Relaxed surfaces of Sc11Ni4Cu9 (P4/mmm)

Miller indices refer to the conventional cell with roughly a = 3.2 Å, c = 36.9 Å. A slab's termination, or an adsorbate's site, needn't be the most stable one. Unless it was free, the lattice is the bulk crystal's, which may come from another functional.

A (110) slab (45 Cu, 20 Ni and 55 Sc atoms), relaxed in r2SCAN+rVV10:
120
Lattice="4.5065 0 0 0 37.3562 0 0 0 23.9129" pbc="T T F"
Sc 0 6.432 7.275
Sc 2.253 10.61 7.27
Sc 2.253 26.747 7.27
Sc 0 30.924 7.275
Sc 2.253 13.928 7.439
Sc 2.253 17.013 7.437
Sc 2.253 20.343 7.437
Sc 2.253 23.428 7.439
Sc 0 0 7.503
Sc 0 3.104 7.462
Cu 2.253 7.93 7.532
Cu 0 9.115 7.535
Cu 0 28.241 7.535
Cu 2.253 29.427 7.532
Sc 0 34.253 7.462
Cu 2.253 4.811 7.662
Cu 0 12.222 7.654
Cu 0 18.678 7.719
Cu 0 25.134 7.654
Cu 2.253 32.545 7.662
Ni 2.253 1.58 7.802
Ni 0 15.465 7.774
Ni 0 21.891 7.774
Ni 2.253 35.776 7.802
Cu 0 4.905 9.514
Cu 2.253 12.141 9.51
Cu 2.253 25.215 9.51
Cu 0 32.452 9.514
Ni 2.253 15.494 9.605
Cu 2.253 18.678 9.586
Ni 2.253 21.862 9.605
Ni 0 1.557 9.65
Sc 2.253 3.139 9.742
Sc 2.253 6.416 9.699
Cu 0 7.857 9.662
Cu 2.253 9.191 9.661
Sc 0 10.632 9.701
Sc 0 13.9 9.733
Sc 0 23.457 9.733
Sc 0 26.724 9.701
Cu 2.253 28.166 9.661
Cu 0 29.5 9.662
Sc 2.253 30.94 9.699
Sc 2.253 34.218 9.742
Ni 0 35.8 9.65
Sc 2.253 0 9.781
Sc 0 17.01 9.751
Sc 0 20.347 9.751
Sc 0 0 11.956
Ni 2.253 1.613 11.956
Sc 0 3.126 11.956
Cu 2.253 4.837 11.956
Sc 0 6.362 11.956
Cu 2.253 7.967 11.956
Cu 0 9.08 11.956
Sc 2.253 10.689 11.956
Cu 0 12.226 11.956
Sc 2.253 13.92 11.956
Ni 0 15.44 11.956
Sc 2.253 17.02 11.956
Cu 0 18.678 11.956
Sc 2.253 20.337 11.956
Ni 0 21.916 11.956
Sc 2.253 23.437 11.956
Cu 0 25.131 11.956
Sc 2.253 26.667 11.956
Cu 0 28.276 11.956
Cu 2.253 29.39 11.956
Sc 0 30.994 11.956
Cu 2.253 32.519 11.956
Sc 0 34.23 11.956
Ni 2.253 35.744 11.956
Sc 2.253 0 14.132
Sc 2.253 3.139 14.17
Sc 2.253 6.416 14.214
Sc 0 10.632 14.212
Sc 0 13.9 14.18
Sc 0 17.01 14.162
Sc 0 20.347 14.162
Sc 0 23.457 14.18
Sc 0 26.724 14.212
Sc 2.253 30.94 14.214
Sc 2.253 34.218 14.17
Ni 0 1.557 14.263
Cu 0 7.857 14.251
Cu 2.253 9.191 14.252
Ni 2.253 15.494 14.308
Cu 2.253 18.678 14.327
Ni 2.253 21.862 14.308
Cu 2.253 28.166 14.252
Cu 0 29.5 14.251
Ni 0 35.8 14.263
Cu 0 4.905 14.398
Cu 2.253 12.141 14.403
Cu 2.253 25.215 14.403
Cu 0 32.452 14.398
Ni 2.253 1.58 16.111
Ni 0 15.465 16.139
Ni 0 21.891 16.139
Ni 2.253 35.776 16.111
Cu 0 18.678 16.194
Cu 2.253 4.811 16.251
Cu 0 12.222 16.258
Cu 0 25.134 16.258
Cu 2.253 32.545 16.251
Sc 0 0 16.41
Cu 2.253 7.93 16.38
Cu 0 9.115 16.378
Cu 0 28.241 16.378
Cu 2.253 29.427 16.38
Sc 0 3.104 16.451
Sc 2.253 13.928 16.474
Sc 2.253 17.013 16.476
Sc 2.253 20.343 16.476
Sc 2.253 23.428 16.474
Sc 0 34.253 16.451
Sc 0 6.432 16.638
Sc 2.253 10.61 16.643
Sc 2.253 26.747 16.643
Sc 0 30.924 16.638

A (1 0 10) slab (45 Cu, 20 Ni and 55 Sc atoms), relaxed in r2SCAN+rVV10 with the first 42 atoms held:
120
Lattice="3.1866 0 0 0 49.1009 0 0 0 26.7315" pbc="T T F"
Ni 0 1.45 11.301
Sc 0 26.07 11.36
Cu 1.593 23.754 11.479
Sc 1.593 48.342 11.511
Cu 0 46.031 11.634
Sc 0 21.508 11.658
Sc 1.593 43.788 11.814
Cu 1.593 19.281 11.852
Cu 0 41.56 12.008
Cu 0 17.35 12.299
Sc 1.593 15.122 12.493
Cu 1.593 39.628 12.455
Sc 0 37.401 12.649
Cu 0 12.879 12.673
Sc 1.593 10.567 12.796
Cu 1.593 35.156 12.828
Sc 0 32.84 12.947
Ni 0 8.359 13.006
Sc 1.593 6.156 13.221
Ni 1.593 30.632 13.158
Cu 0 3.87 13.366
Sc 0 28.421 13.366
Sc 1.593 1.585 13.51
Ni 1.593 26.21 13.574
Ni 0 48.483 13.725
Sc 0 24.002 13.785
Cu 1.593 21.686 13.903
Sc 1.593 46.274 13.936
Sc 0 19.44 14.082
Cu 0 43.963 14.058
Sc 1.593 41.72 14.239
Cu 1.593 17.213 14.276
Cu 0 39.492 14.433
Cu 0 15.282 14.723
Sc 1.593 13.054 14.917
Cu 1.593 37.56 14.879
Cu 0 10.811 15.097
Sc 0 35.333 15.074
Sc 1.593 8.499 15.22
Cu 1.593 33.088 15.253
Ni 0 6.291 15.431
Sc 0 30.772 15.371
Sc 1.593 19.128 7.629
Cu 0 21.285 7.666
Sc 0 41.403 7.786
Cu 1.593 43.561 7.821
Sc 1.593 14.509 7.888
Cu 0 16.869 8.029
Sc 0 36.772 8.047
Cu 1.593 39.134 8.18
Sc 1.593 10.335 8.296
Ni 0 12.48 8.498
Sc 0 32.494 8.497
Sc 1.593 5.599 8.616
Cu 0 7.979 8.705
Ni 1.593 34.729 8.651
Sc 0 28.235 8.876
Ni 1.593 30.359 9.049
Sc 1.593 1.435 9.08
Ni 0 3.571 9.247
Sc 0 23.653 9.191
Cu 1.593 25.949 9.28
Sc 1.593 45.93 9.347
Cu 0 48.229 9.432
Cu 1.593 21.37 9.457
Cu 0 43.644 9.613
Cu 0 19.353 9.849
Cu 1.593 41.63 10.008
Cu 0 14.869 10.101
Sc 1.593 17.119 10.092
Sc 0 39.394 10.245
Cu 1.593 37.149 10.259
Ni 0 10.366 10.434
Sc 1.593 12.601 10.452
Sc 0 34.877 10.596
Ni 1.593 32.678 10.651
Cu 0 5.936 10.803
Sc 1.593 8.217 10.794
Ni 1.593 28.249 11.039
Sc 0 30.486 11.01
Sc 1.593 3.686 11.192
Sc 1.593 4.055 15.539
Sc 0 26.356 15.721
Ni 1.593 28.592 15.692
Cu 0 1.804 15.928
Sc 1.593 48.625 15.938
Sc 0 21.964 16.136
Ni 1.593 24.163 16.081
Sc 1.593 44.24 16.28
Ni 0 46.476 16.298
Sc 0 17.448 16.486
Cu 1.593 19.692 16.472
Sc 1.593 39.723 16.64
Cu 0 41.973 16.63
Cu 1.593 15.211 16.724
Cu 0 37.488 16.882
Cu 0 13.198 17.119
Cu 0 8.613 17.299
Cu 1.593 35.471 17.275
Sc 1.593 10.912 17.385
Ni 0 4.17 17.484
Cu 1.593 30.893 17.452
Sc 0 33.188 17.54
Sc 1.593 6.306 17.652
Ni 1.593 26.482 17.682
Sc 0 28.607 17.856
Cu 0 48.862 18.027
Sc 1.593 2.141 18.115
Ni 1.593 22.113 18.08
Sc 0 24.348 18.234
Ni 0 44.362 18.233
Sc 1.593 46.507 18.436
Cu 1.593 17.707 18.551
Sc 0 20.07 18.684
Cu 0 39.972 18.703
Sc 1.593 42.332 18.843
Cu 1.593 13.28 18.91
Sc 0 15.438 18.945
Cu 0 35.556 19.066
Sc 1.593 37.714 19.102

A (112) slab (45 Cu, 20 Ni and 55 Sc atoms), relaxed in r2SCAN+rVV10:
120
Lattice="4.5065 0 0 0 37.627 0 0 0 26.1386" pbc="T T F"
Sc 2.253 10.587 7.546
Sc 2.253 31.032 7.725
Cu 0 8.983 7.818
Cu 0 12.123 8.041
Sc 2.253 13.812 8.008
Cu 0 29.417 7.987
Cu 0 32.578 8.225
Sc 2.253 34.267 8.217
Sc 2.253 16.867 8.398
Ni 0 15.307 8.545
Sc 2.253 37.338 8.651
Sc 2.253 20.18 8.768
Ni 0 35.743 8.756
Cu 0 18.491 8.858
Sc 2.253 2.809 8.953
Ni 0 1.241 9.116
Sc 2.253 23.253 9.1
Sc 2.253 6.154 9.152
Ni 0 21.669 9.263
Sc 2.253 26.586 9.32
Cu 0 4.494 9.359
Cu 2.253 8.824 9.536
Cu 0 24.932 9.526
Cu 0 7.553 9.696
Cu 2.253 29.259 9.708
Sc 0 10.321 9.92
Cu 2.253 11.866 9.915
Cu 0 27.984 9.866
Sc 0 30.756 10.088
Cu 2.253 32.294 10.096
Sc 0 13.534 10.321
Ni 2.253 15.081 10.367
Sc 0 33.978 10.509
Ni 2.253 35.521 10.594
Sc 0 16.607 10.691
Cu 2.253 18.279 10.718
Sc 0 37.076 10.909
Ni 2.253 1.018 10.954
Sc 0 19.915 11.066
Ni 2.253 21.459 11.086
Sc 0 2.562 11.22
Cu 2.253 4.331 11.21
Sc 0 22.997 11.386
Cu 2.253 24.749 11.377
Sc 0 5.784 11.593
Cu 2.253 7.32 11.633
Sc 0 26.213 11.763
Cu 2.253 27.749 11.805
Cu 0 8.516 11.989
Sc 2.253 10.025 12.148
Cu 0 28.948 12.155
Cu 0 11.595 12.341
Sc 2.253 30.45 12.318
Sc 2.253 13.263 12.546
Cu 0 32.021 12.51
Ni 0 14.806 12.707
Sc 2.253 33.698 12.723
Sc 2.253 16.354 12.88
Ni 0 35.225 12.886
Cu 0 18.004 13.069
Sc 2.253 36.817 13.069
Ni 0 0.783 13.253
Sc 2.253 19.654 13.258
Sc 2.253 2.31 13.416
Ni 0 21.202 13.432
Cu 0 3.987 13.629
Sc 2.253 22.745 13.593
Sc 2.253 5.558 13.82
Cu 0 24.413 13.798
Cu 0 7.059 13.983
Sc 2.253 25.983 13.99
Cu 0 27.491 14.149
Cu 2.253 8.258 14.333
Sc 0 9.795 14.376
Cu 2.253 28.687 14.505
Sc 0 30.224 14.546
Cu 2.253 11.259 14.761
Sc 0 13.011 14.753
Cu 2.253 31.677 14.929
Sc 0 33.446 14.919
Ni 2.253 14.549 15.053
Sc 0 16.093 15.073
Ni 2.253 34.99 15.184
Sc 0 36.559 15.23
Cu 2.253 17.729 15.42
Sc 0 19.401 15.447
Ni 2.253 0.487 15.545
Sc 0 2.03 15.63
Ni 2.253 20.927 15.772
Sc 0 22.474 15.818
Cu 2.253 3.714 16.042
Sc 0 5.252 16.051
Cu 2.253 24.142 16.224
Sc 0 25.687 16.219
Cu 0 8.024 16.273
Cu 2.253 6.748 16.43
Cu 0 28.455 16.442
Cu 0 11.076 16.613
Cu 2.253 27.183 16.603
Sc 2.253 9.422 16.819
Cu 0 31.514 16.78
Ni 0 14.339 16.875
Sc 2.253 12.754 17.038
Sc 2.253 29.854 16.987
Ni 0 34.767 17.022
Sc 2.253 33.198 17.186
Cu 0 17.517 17.281
Ni 0 0.265 17.383
Sc 2.253 15.828 17.37
Sc 2.253 36.297 17.488
Ni 0 20.701 17.594
Sc 2.253 19.141 17.741
Sc 2.253 1.741 17.921
Cu 0 3.43 17.913
Sc 2.253 22.196 18.13
Cu 0 23.885 18.098
Cu 0 6.591 18.152
Cu 0 27.025 18.321
Sc 2.253 4.976 18.414
Sc 2.253 25.421 18.592

A (112) slab (45 Cu, 20 Ni and 55 Sc atoms), relaxed in r2SCAN+rVV10:
120
Lattice="4.5065 0 0 0 37.627 0 0 0 27.1782" pbc="T T F"
Sc 2.253 6.196 7.532
Cu 0 4.747 7.748
Cu 0 7.569 7.94
Sc 0 10.274 8.014
Cu 2.253 8.794 8.109
Cu 2.253 11.811 8.582
Sc 0 13.542 8.562
Sc 0 16.606 8.913
Sc 0 33.892 8.929
Ni 2.253 15.029 9.071
Sc 0 37 9.135
Sc 0 19.921 9.291
Ni 2.253 35.407 9.295
Sc 0 2.531 9.41
Cu 2.253 18.228 9.384
Ni 2.253 0.918 9.618
Cu 2.253 4.29 9.557
Sc 0 22.998 9.642
Ni 2.253 21.422 9.797
Sc 0 5.83 9.943
Sc 0 26.358 9.883
Cu 2.253 7.292 10.071
Cu 2.253 24.679 10.059
Cu 0 8.597 10.203
Cu 2.253 27.828 10.304
Sc 2.253 30.55 10.326
Cu 0 11.535 10.415
Sc 2.253 10.022 10.455
Cu 0 29.002 10.481
Sc 2.253 13.249 10.843
Ni 0 14.842 10.893
Cu 0 32.049 10.93
Sc 2.253 33.726 11.114
Ni 0 35.237 11.116
Sc 2.253 16.337 11.211
Cu 0 18.017 11.234
Ni 0 0.763 11.448
Sc 2.253 36.812 11.406
Sc 2.253 19.658 11.587
Ni 0 21.185 11.614
Sc 2.253 2.292 11.708
Cu 0 3.897 11.794
Sc 2.253 22.757 11.915
Cu 0 24.533 11.898
Sc 2.253 5.467 12.122
Cu 0 7.101 12.334
Sc 2.253 26.03 12.263
Cu 0 27.471 12.427
Cu 2.253 8.174 12.506
Cu 2.253 28.812 12.557
Sc 0 9.797 12.685
Sc 0 30.219 12.841
Cu 2.253 31.639 12.805
Cu 2.253 11.325 12.877
Sc 0 13.005 13.054
Ni 2.253 14.516 13.228
Sc 0 33.441 13.283
Sc 0 16.086 13.402
Ni 2.253 35.017 13.434
Cu 2.253 17.734 13.589
Sc 0 36.548 13.589
Ni 2.253 0.452 13.745
Sc 0 19.382 13.776
Sc 0 2.028 13.895
Ni 2.253 20.952 13.951
Sc 0 22.463 14.124
Sc 0 5.25 14.337
Cu 2.253 24.143 14.302
Cu 2.253 3.829 14.373
Sc 0 25.671 14.494
Cu 2.253 6.656 14.621
Cu 2.253 27.294 14.672
Cu 0 7.997 14.751
Cu 0 28.367 14.844
Sc 2.253 9.438 14.915
Sc 2.253 30.001 15.056
Cu 0 10.935 15.28
Sc 2.253 12.712 15.263
Cu 0 31.571 15.384
Sc 2.253 33.176 15.471
Ni 0 14.283 15.564
Sc 2.253 15.811 15.591
Ni 0 34.705 15.731
Sc 2.253 36.283 15.772
Cu 0 17.451 15.944
Sc 2.253 19.132 15.968
Ni 0 0.231 16.062
Sc 2.253 1.742 16.064
Cu 0 3.419 16.248
Ni 0 20.626 16.285
Sc 2.253 22.219 16.335
Cu 0 6.466 16.698
Sc 2.253 25.446 16.723
Cu 0 23.933 16.763
Sc 2.253 4.918 16.852
Cu 2.253 7.64 16.874
Cu 0 26.871 16.976
Cu 2.253 10.789 17.12
Cu 2.253 28.176 17.107
Sc 0 29.638 17.235
Sc 0 9.11 17.295
Ni 2.253 14.046 17.381
Sc 0 12.47 17.537
Cu 2.253 31.178 17.622
Ni 2.253 34.55 17.56
Cu 2.253 17.24 17.795
Sc 0 32.937 17.768
Ni 2.253 0.062 17.883
Sc 0 15.547 17.888
Sc 0 36.095 18.043
Ni 2.253 20.439 18.107
Sc 0 1.576 18.25
Sc 0 18.862 18.266
Sc 0 21.927 18.616
Cu 2.253 23.657 18.596
Cu 2.253 26.674 19.069
Sc 0 25.194 19.164
Cu 0 27.899 19.238
Cu 0 30.721 19.43
Sc 2.253 29.272 19.646

A (111) slab (45 Cu, 20 Ni and 55 Sc atoms), relaxed in r2SCAN+rVV10 with the first 44 atoms held:
120
Lattice="4.5065 0 0 2.2532 37.4241 0 0 0 26.0443" pbc="T T F"
Sc 2.253 26.352 11.017
Cu 4.506 27.918 11.112
Cu 2.253 29.096 11.183
Sc 4.506 30.661 11.277
Cu 2.253 32.25 11.373
Sc 4.506 33.932 11.475
Ni 2.253 35.473 11.568
Sc 4.506 37.017 11.661
Ni 4.506 1.137 11.754
Sc 2.253 2.678 11.847
Cu 4.506 4.36 11.948
Sc 2.253 5.949 12.044
Cu 4.506 7.514 12.139
Cu 2.253 8.692 12.21
Sc 4.506 10.258 12.304
Cu 2.253 11.845 12.4
Sc 4.506 13.52 12.501
Ni 2.253 15.061 12.594
Sc 4.506 16.595 12.686
Cu 2.253 18.237 12.785
Sc 4.506 19.879 12.884
Ni 2.253 21.413 12.977
Sc 4.506 22.954 13.07
Cu 2.253 24.63 13.171
Sc 4.506 26.216 13.267
Cu 2.253 27.783 13.361
Cu 4.506 28.96 13.432
Sc 2.253 30.526 13.527
Cu 4.506 32.115 13.622
Sc 2.253 33.797 13.724
Ni 4.506 35.337 13.817
Sc 2.253 36.881 13.91
Ni 2.253 1.002 14.003
Sc 4.506 2.542 14.096
Cu 2.253 4.224 14.197
Sc 4.506 5.813 14.293
Cu 2.253 7.379 14.388
Cu 4.506 8.556 14.459
Sc 2.253 10.122 14.553
Cu 4.506 11.709 14.649
Sc 2.253 13.385 14.75
Ni 4.506 14.926 14.843
Sc 2.253 16.459 14.935
Cu 4.506 18.102 15.034
Sc 2.253 6.346 7.405
Sc 4.506 10.458 7.63
Cu 4.506 4.908 7.729
Cu 4.506 7.742 7.739
Cu 2.253 8.98 7.802
Sc 4.506 13.771 7.973
Cu 2.253 12.046 8.094
Sc 4.506 16.851 8.148
Ni 2.253 15.292 8.394
Sc 4.506 20.168 8.35
Cu 2.253 18.492 8.53
Sc 4.506 23.243 8.546
Sc 4.506 26.575 8.635
Ni 2.253 21.687 8.783
Cu 2.253 24.916 8.875
Sc 2.253 30.764 8.944
Cu 2.253 28.053 8.962
Cu 4.506 29.249 9.035
Sc 2.253 34.06 9.239
Cu 4.506 32.368 9.324
Sc 2.253 37.15 9.439
Cu 2.253 4.572 9.516
Sc 4.506 2.844 9.575
Ni 4.506 35.556 9.602
Ni 2.253 1.258 9.803
Sc 4.506 6.121 9.85
Cu 2.253 7.608 9.857
Cu 4.506 8.908 9.926
Cu 4.506 11.878 9.935
Sc 2.253 10.37 10.058
Ni 4.506 15.213 10.216
Sc 2.253 13.622 10.263
Cu 4.506 18.38 10.393
Sc 2.253 16.713 10.466
Ni 4.506 21.553 10.609
Sc 2.253 20.021 10.667
Cu 4.506 24.849 10.748
Sc 2.253 23.107 10.847
Sc 2.253 19.765 15.084
Ni 4.506 21.278 15.323
Sc 2.253 22.858 15.295
Sc 2.253 26.121 15.518
Cu 4.506 24.593 15.61
Cu 4.506 27.579 15.635
Cu 2.253 28.901 15.717
Sc 4.506 30.363 15.778
Sc 4.506 33.649 15.944
Cu 2.253 31.863 16.064
Sc 4.506 36.764 16.108
Ni 2.253 35.219 16.154
Ni 4.506 0.905 16.331
Sc 2.253 2.439 16.262
Cu 4.506 4.107 16.332
Cu 4.506 7.219 16.544
Cu 2.253 8.407 16.61
Sc 2.253 5.673 16.699
Cu 2.253 11.567 16.699
Ni 2.253 14.797 16.803
Sc 4.506 9.916 16.885
Sc 4.506 13.24 16.992
Cu 2.253 18.001 17.046
Sc 4.506 16.319 17.183
Ni 2.253 21.176 17.156
Sc 4.506 19.616 17.375
Cu 2.253 24.412 17.465
Sc 4.506 22.697 17.583
Cu 2.253 27.52 17.764
Cu 4.506 28.703 17.838
Sc 4.506 26.007 17.933
Cu 4.506 31.847 17.902
Ni 4.506 35.086 17.988
Ni 2.253 0.842 18.152
Sc 2.253 30.189 18.181
Sc 2.253 33.55 18.213
Sc 4.506 2.371 18.444
Sc 2.253 36.681 18.396

A (111) slab (45 Cu, 20 Ni and 55 Sc atoms), relaxed in r2SCAN+rVV10 with the first 44 atoms held:
120
Lattice="4.5065 0 0 2.2532 37.4241 0 0 0 26.0447" pbc="T T F"
Ni 2.253 35.473 11.015
Sc 4.506 37.017 11.108
Ni 4.506 1.137 11.201
Sc 2.253 2.678 11.294
Cu 4.506 4.36 11.396
Sc 2.253 5.949 11.492
Cu 4.506 7.514 11.586
Cu 2.253 8.692 11.657
Sc 4.506 10.258 11.752
Cu 2.253 11.845 11.847
Sc 4.506 13.52 11.948
Ni 2.253 15.061 12.041
Sc 4.506 16.595 12.134
Cu 2.253 18.237 12.233
Sc 4.506 19.879 12.332
Ni 2.253 21.413 12.424
Sc 4.506 22.954 12.517
Cu 2.253 24.63 12.618
Sc 4.506 26.216 12.714
Cu 2.253 27.783 12.809
Cu 4.506 28.96 12.88
Sc 2.253 30.526 12.974
Cu 4.506 32.115 13.07
Sc 2.253 33.797 13.171
Ni 4.506 35.337 13.264
Sc 2.253 36.881 13.357
Ni 2.253 1.002 13.451
Sc 4.506 2.542 13.543
Cu 2.253 4.224 13.645
Sc 4.506 5.813 13.741
Cu 2.253 7.379 13.835
Cu 4.506 8.556 13.906
Sc 2.253 10.122 14.001
Cu 4.506 11.709 14.096
Sc 2.253 13.385 14.197
Ni 4.506 14.926 14.29
Sc 2.253 16.459 14.383
Cu 4.506 18.102 14.482
Sc 2.253 19.744 14.581
Ni 4.506 21.278 14.674
Sc 2.253 22.818 14.766
Cu 4.506 24.494 14.868
Sc 2.253 26.081 14.963
Cu 4.506 27.647 15.058
Sc 4.506 13.681 7.586
Sc 4.506 16.777 7.591
Sc 4.506 20.14 7.796
Ni 2.253 15.226 7.873
Cu 2.253 18.462 7.971
Sc 4.506 23.229 7.993
Sc 4.506 26.564 8.05
Ni 2.253 21.668 8.228
Cu 2.253 24.923 8.325
Sc 2.253 30.741 8.316
Cu 2.253 28.044 8.406
Cu 4.506 29.229 8.474
Sc 2.253 34.055 8.7
Cu 4.506 32.349 8.792
Sc 2.253 37.147 8.887
Sc 4.506 2.822 9.06
Ni 4.506 35.538 9.08
Ni 2.253 1.287 9.242
Sc 4.506 6.153 9.165
Cu 2.253 4.495 9.348
Sc 2.253 10.396 9.339
Cu 2.253 7.665 9.434
Cu 4.506 8.853 9.5
Cu 4.506 11.957 9.708
Ni 4.506 15.165 9.669
Sc 2.253 13.622 9.778
Cu 4.506 18.361 9.83
Sc 2.253 16.702 9.913
Ni 4.506 21.541 10.041
Sc 2.253 20.011 10.109
Cu 4.506 24.879 10.171
Sc 2.253 23.11 10.284
Sc 2.253 26.382 10.465
Cu 4.506 27.845 10.52
Cu 2.253 29.166 10.609
Cu 2.253 32.14 10.64
Sc 4.506 30.62 10.725
Sc 4.506 33.897 10.964
Cu 2.253 28.893 15.162
Sc 4.506 30.375 15.224
Sc 4.506 33.64 15.386
Cu 2.253 31.875 15.496
Ni 2.253 35.192 15.589
Sc 4.506 36.753 15.552
Ni 4.506 0.864 15.783
Sc 2.253 2.439 15.77
Sc 2.253 5.699 15.985
Cu 4.506 4.189 16.101
Cu 4.506 7.16 16.117
Cu 2.253 8.46 16.188
Sc 4.506 9.946 16.196
Ni 2.253 14.83 16.245
Cu 2.253 11.489 16.524
Sc 4.506 13.221 16.475
Cu 2.253 17.981 16.528
Sc 4.506 16.324 16.632
Ni 2.253 21.163 16.635
Sc 4.506 19.611 16.835
Cu 2.253 24.384 16.92
Sc 4.506 22.684 17.009
Cu 2.253 27.501 17.2
Sc 4.506 25.983 17.305
Cu 4.506 28.69 17.283
Cu 4.506 31.839 17.359
Ni 4.506 35.054 17.435
Ni 2.253 0.782 17.628
Sc 2.253 30.178 17.623
Sc 2.253 33.515 17.671
Sc 2.253 36.614 17.832
Cu 2.253 4.01 17.942
Sc 4.506 2.286 18.048
Cu 2.253 7.087 18.244
Cu 4.506 8.322 18.306
Cu 4.506 11.158 18.318
Sc 4.506 5.605 18.406
Sc 2.253 9.72 18.641

A (001) slab (9 Cu, 4 Ni and 11 Sc atoms), relaxed in r2SCAN+rVV10 with the first 18 atoms held:
24
Lattice="3.1866 0 0 0 3.1866 0 0 0 50.5776" pbc="T T F"
Cu 0 0 12.175
Sc 1.593 1.593 13.821
Ni 0 0 15.357
Sc 1.593 1.593 16.901
Cu 0 0 18.579
Sc 1.593 1.593 20.169
Cu 0 0 21.738
Cu 1.593 1.593 22.918
Sc 0 0 24.486
Cu 1.593 1.593 26.078
Sc 0 0 27.763
Ni 1.593 1.593 29.306
Sc 0 0 30.854
Ni 1.593 1.593 32.401
Sc 0 0 33.944
Cu 1.593 1.593 35.629
Sc 0 0 37.221
Cu 1.593 1.593 38.789
Sc 1.593 1.593 7.515
Ni 0 0 8.878
Sc 1.593 1.593 10.54
Cu 0 0 39.967
Sc 1.593 1.593 41.545
Cu 0 0 43.058

A (109) slab (45 Cu, 20 Ni and 55 Sc atoms), relaxed in r2SCAN+rVV10 with the first 45 atoms held:
120
Lattice="3.1866 0 0 0 47.0953 0 0 0 28.0226" pbc="T T F"
Sc 1.593 46.838 11.691
Ni 1.593 31.315 11.825
Sc 1.593 15.653 11.853
Cu 0 44.623 11.999
Sc 0 29.12 12.149
Ni 0 13.458 12.177
Cu 1.593 26.814 12.387
Sc 1.593 11.269 12.505
Cu 1.593 42.717 12.544
Sc 0 24.58 12.681
Cu 0 8.994 12.767
Sc 0 40.503 12.853
Sc 1.593 6.719 13.029
Cu 1.593 22.366 12.99
Cu 1.593 38.27 13.147
Ni 0 4.53 13.357
Sc 0 35.963 13.385
Cu 0 20.46 13.535
Sc 1.593 2.335 13.681
Ni 1.593 33.769 13.709
Sc 1.593 18.245 13.844
Cu 0 0.033 13.922
Sc 0 31.572 14.031
Cu 0 16.014 14.139
Sc 1.593 44.898 14.218
Sc 1.593 13.713 14.381
Ni 1.593 29.374 14.353
Cu 0 42.683 14.527
Ni 0 11.518 14.705
Sc 0 27.18 14.677
Cu 1.593 24.873 14.914
Sc 1.593 9.329 15.033
Cu 1.593 40.777 15.072
Sc 0 22.64 15.209
Cu 0 7.054 15.295
Sc 0 38.563 15.381
Cu 1.593 20.426 15.517
Sc 1.593 4.778 15.557
Cu 1.593 36.33 15.675
Ni 0 2.589 15.885
Sc 0 34.023 15.913
Cu 0 18.52 16.063
Sc 1.593 0.395 16.208
Ni 1.593 31.829 16.237
Sc 1.593 16.305 16.371
Sc 1.593 14.848 7.535
Cu 1.593 46.403 7.704
Sc 0 44.256 7.79
Sc 1.593 10.394 7.906
Cu 0 12.686 7.968
Sc 0 39.648 8.29
Cu 1.593 42.011 8.303
Sc 1.593 6.289 8.545
Ni 0 8.424 8.651
Cu 0 24.232 8.688
Sc 1.593 22.081 8.77
Sc 1.593 1.768 9.019
Sc 0 35.398 8.96
Ni 1.593 37.637 8.997
Cu 0 4.045 9.086
Sc 1.593 17.565 9.294
Cu 0 19.899 9.307
Ni 0 15.365 9.492
Cu 0 46.611 9.493
Sc 0 31.178 9.599
Ni 1.593 33.299 9.635
Sc 1.593 13.124 10.046
Cu 1.593 44.607 9.992
Cu 0 10.86 10.087
Sc 0 26.629 10.108
Cu 1.593 28.922 10.08
Sc 0 42.379 10.351
Cu 1.593 24.38 10.482
Cu 1.593 40.137 10.479
Sc 1.593 8.649 10.593
Ni 0 6.427 10.712
Sc 0 37.886 10.932
Cu 0 22.38 10.971
Ni 1.593 35.697 11.099
Cu 0 1.951 11.209
Sc 1.593 4.275 11.163
Sc 1.593 20.169 11.349
Cu 0 17.938 11.516
Sc 0 33.532 11.584
Sc 0 29.614 16.478
Cu 0 45.244 16.623
Sc 1.593 43.009 16.719
Cu 0 14.102 16.848
Sc 1.593 11.809 16.851
Ni 1.593 27.451 16.962
Sc 0 25.264 17.128
Cu 0 40.795 17.083
Ni 0 9.614 17.278
Sc 1.593 7.377 17.526
Cu 1.593 23.018 17.584
Cu 1.593 38.802 17.576
Cu 0 5.073 17.691
Sc 0 20.776 17.704
Cu 1.593 34.242 17.981
Sc 0 36.541 17.952
Ni 0 0.627 18.127
Sc 1.593 2.775 18.14
Cu 1.593 18.56 18.065
Ni 1.593 29.853 18.426
Sc 0 31.973 18.461
Cu 0 16.58 18.568
Cu 0 43.347 18.77
Sc 1.593 45.694 18.822
Cu 0 12.108 18.917
Sc 1.593 14.336 19.037
Ni 1.593 25.516 19.062
Sc 0 27.753 19.103
Sc 1.593 41.128 19.291
Ni 0 7.897 19.422
Sc 1.593 9.9 19.405
Cu 0 38.97 19.361
Cu 1.593 21.151 19.75
Sc 0 23.51 19.774
Sc 0 18.919 20.276
Cu 1.593 16.777 20.363
